Relaxed structures from a DFT study of an interstitial O2 molecule in amorphous Ga2O3

They can include metastable forms and reference structures, such as a clean host or a free molecule. Learned potentials proposed many of the starting structures, and made any amorphous part.

A periodic cell (Ga72O110, charge -2), relaxed in HSE06:
182
Lattice="12.8044 0 0 0 12.8044 0 0 0 12.8044" pbc="T T T"
Ga 0.505 2.832 0.074
O 7.56 3.54 0.099
O 8.584 9.224 0.068
O 0.132 11.639 0.094
O 10.344 11.911 0.059
Ga 8.118 1.832 0.253
O 11.596 1.928 0.307
Ga 2.938 7.563 0.29
O 6.404 1.137 0.46
O 5.383 11.011 0.47
Ga 1.82 12.503 0.499
O 11.872 8.629 0.666
Ga 8.805 10.998 0.705
O 3.886 2.495 0.782
O 4.398 6.33 0.831
Ga 11.622 0.166 0.854
Ga 10.043 8.502 0.993
Ga 7.223 5.032 1.14
Ga 12.594 6.937 1.063
O 4.03 8.835 1.118
O 2.447 10.846 1.284
O 1.564 7.217 1.45
O 9.229 1.106 1.635
Ga 5.518 2.256 1.73
O 6.915 6.763 1.678
O 1.001 3.143 1.824
Ga 5.19 7.605 1.992
O 7.514 11.652 2.01
O 1.915 0.603 2.096
O 5.821 4.131 2.067
O 9.777 10.137 2.144
Ga 5.932 10.717 2.222
O 11.925 5.743 2.298
O 8.757 4.778 2.351
Ga 2.768 2.225 2.524
O 9.829 2.041 2.554
O 9.586 7.529 2.579
O 6.404 9.007 2.632
O 12.042 0.231 2.656
O 7.163 1.997 2.835
Ga 7.795 7.798 2.873
O 4.476 1.435 3.049
Ga 1.065 4.503 3.006
Ga 10.237 5.809 2.967
Ga 2.978 10.66 2.985
Ga 7.824 0.296 3.109
Ga 8.495 3.209 3.247
O 2.998 4.01 3.151
Ga 4.579 4.859 3.244
Ga 1.579 7.833 3.229
O 4.632 11.395 3.32
O 12.796 8.641 3.369
O 4.824 6.684 3.635
Ga 0.915 0.326 3.695
O 3.009 8.895 3.746
O 1.523 6.115 3.819
Ga 9.646 10.749 3.831
O 9.405 12.588 3.949
Ga 10.923 0.887 4.004
O 1.779 11.491 4.128
O 1.937 1.728 4.445
Ga 4.871 0.272 4.46
O 0.354 3.943 4.622
O 7.513 7.299 4.637
O 6.719 12.626 4.573
O 10.205 5.252 4.713
O 5.505 4.512 4.896
Ga 12.291 9.368 4.893
O 10.513 2.408 4.97
O 8.028 3.416 5.003
O 8.202 10.259 4.955
O 11.002 10.694 5.044
O 12.383 0.306 5.118
Ga 6.094 6.194 5.323
Ga 3.774 8.256 5.35
O 5.557 9.301 5.534
Ga 1.192 5.782 5.598
Ga 11.585 3.904 5.671
Ga 7.323 8.815 5.71
O 5.097 1.736 5.758
Ga 6.262 3.107 5.79
Ga 1.56 2.796 5.931
O 10.938 8.398 5.876
Ga 2.226 11.195 5.896
O 3.844 12.329 5.932
O 2.064 7.423 6.001
Ga 7.672 11.878 6.012
Ga 8.989 5.231 6.088
O 0.804 9.792 6.073
Ga 9.056 2.344 6.249
O 4.776 6.979 6.331
O 2.244 4.546 6.437
O 12.314 5.653 6.358
O 8.727 0.563 6.558
O 3.279 9.751 6.57
O 7.347 5.704 6.708
Ga 10.409 9.944 6.842
Ga 12.349 12.461 6.808
O 12.703 2.861 6.882
O 9.978 3.848 6.977
Ga 11.369 7.059 7.013
Ga 5.02 10.175 7.07
Ga 4.117 0.93 7.177
O 1.32 12.114 7.237
O 7.375 2.854 7.262
Ga 1.467 8.568 7.341
O 6.256 11.497 7.299
O 2.636 2.012 7.403
O 7.738 8.367 7.441
O 8.888 10.99 7.36
O 9.79 6.288 7.55
O 11.718 10.964 7.664
O 11.114 0.717 7.772
Ga 2.784 5.102 8.122
O 12.663 7.835 8.066
Ga 4.756 7.22 8.155
Ga 9.499 12.622 8.206
O 4.301 4.08 8.308
O 5.432 0.964 8.497
Ga 12.004 2.21 8.455
Ga 7.811 6.631 8.494
O 3.021 6.886 8.541
O 5.107 8.98 8.54
O 10.261 9.179 8.618
Ga 6.936 2.007 8.787
Ga 10.158 4.825 8.824
Ga 8.429 9.445 8.875
Ga 1.753 11.331 8.906
O 1.88 9.443 8.956
O 3.257 12.332 9.025
O 5.983 6.25 9.12
Ga 6.465 12.145 9.108
O 7.974 0.489 9.156
Ga 2.264 2.521 9.159
O 0.697 1.557 9.343
O 10.804 3.203 9.382
O 1.678 4.28 9.367
O 8.474 5.131 9.482
Ga 11.438 10.54 9.485
Ga 5.431 4.493 9.607
O 7.039 10.427 9.733
O 9.932 11.601 9.808
O 11.162 6.121 9.914
Ga 12.294 7.606 9.867
O 8.234 7.877 9.922
O 0.308 11.598 10.018
O 6.739 3.264 10.108
Ga 5.632 9.329 10.341
O 1.075 6.894 10.408
Ga 2.454 8.33 10.414
Ga 3.807 0.254 10.602
O 3.439 2.099 10.563
O 11.26 0.879 10.709
O 12.004 9.257 10.741
O 5.566 12.524 10.73
Ga 0.211 0.48 10.796
O 3.967 9.771 10.916
Ga 0.893 5.067 11.008
Ga 7.984 4.313 11.167
O 4.736 4.666 11.309
Ga 9.648 12.707 11.278
Ga 10.836 2.633 11.374
O 12.493 3.605 11.376
O 3.5 7.132 11.381
O 9.067 1.666 11.536
O 6.135 8.098 11.619
O 9.798 4.224 11.695
Ga 10.727 5.777 11.715
Ga 7.999 7.68 11.767
Ga 5.2 6.419 11.919
Ga 3.566 3.389 12.031
O 7.147 5.835 12.032
O 3.132 12.144 12.035
O 1.772 9.071 12.096
O 8.017 11.966 12.096
O 1.199 1.173 12.192
O 1.966 4.203 12.258
O 12.421 5.991 12.341
Ga 0.093 9.818 12.367
Ga 6.271 12.328 12.393
O 9.651 7.012 12.538
Ga 3.667 10.36 12.68
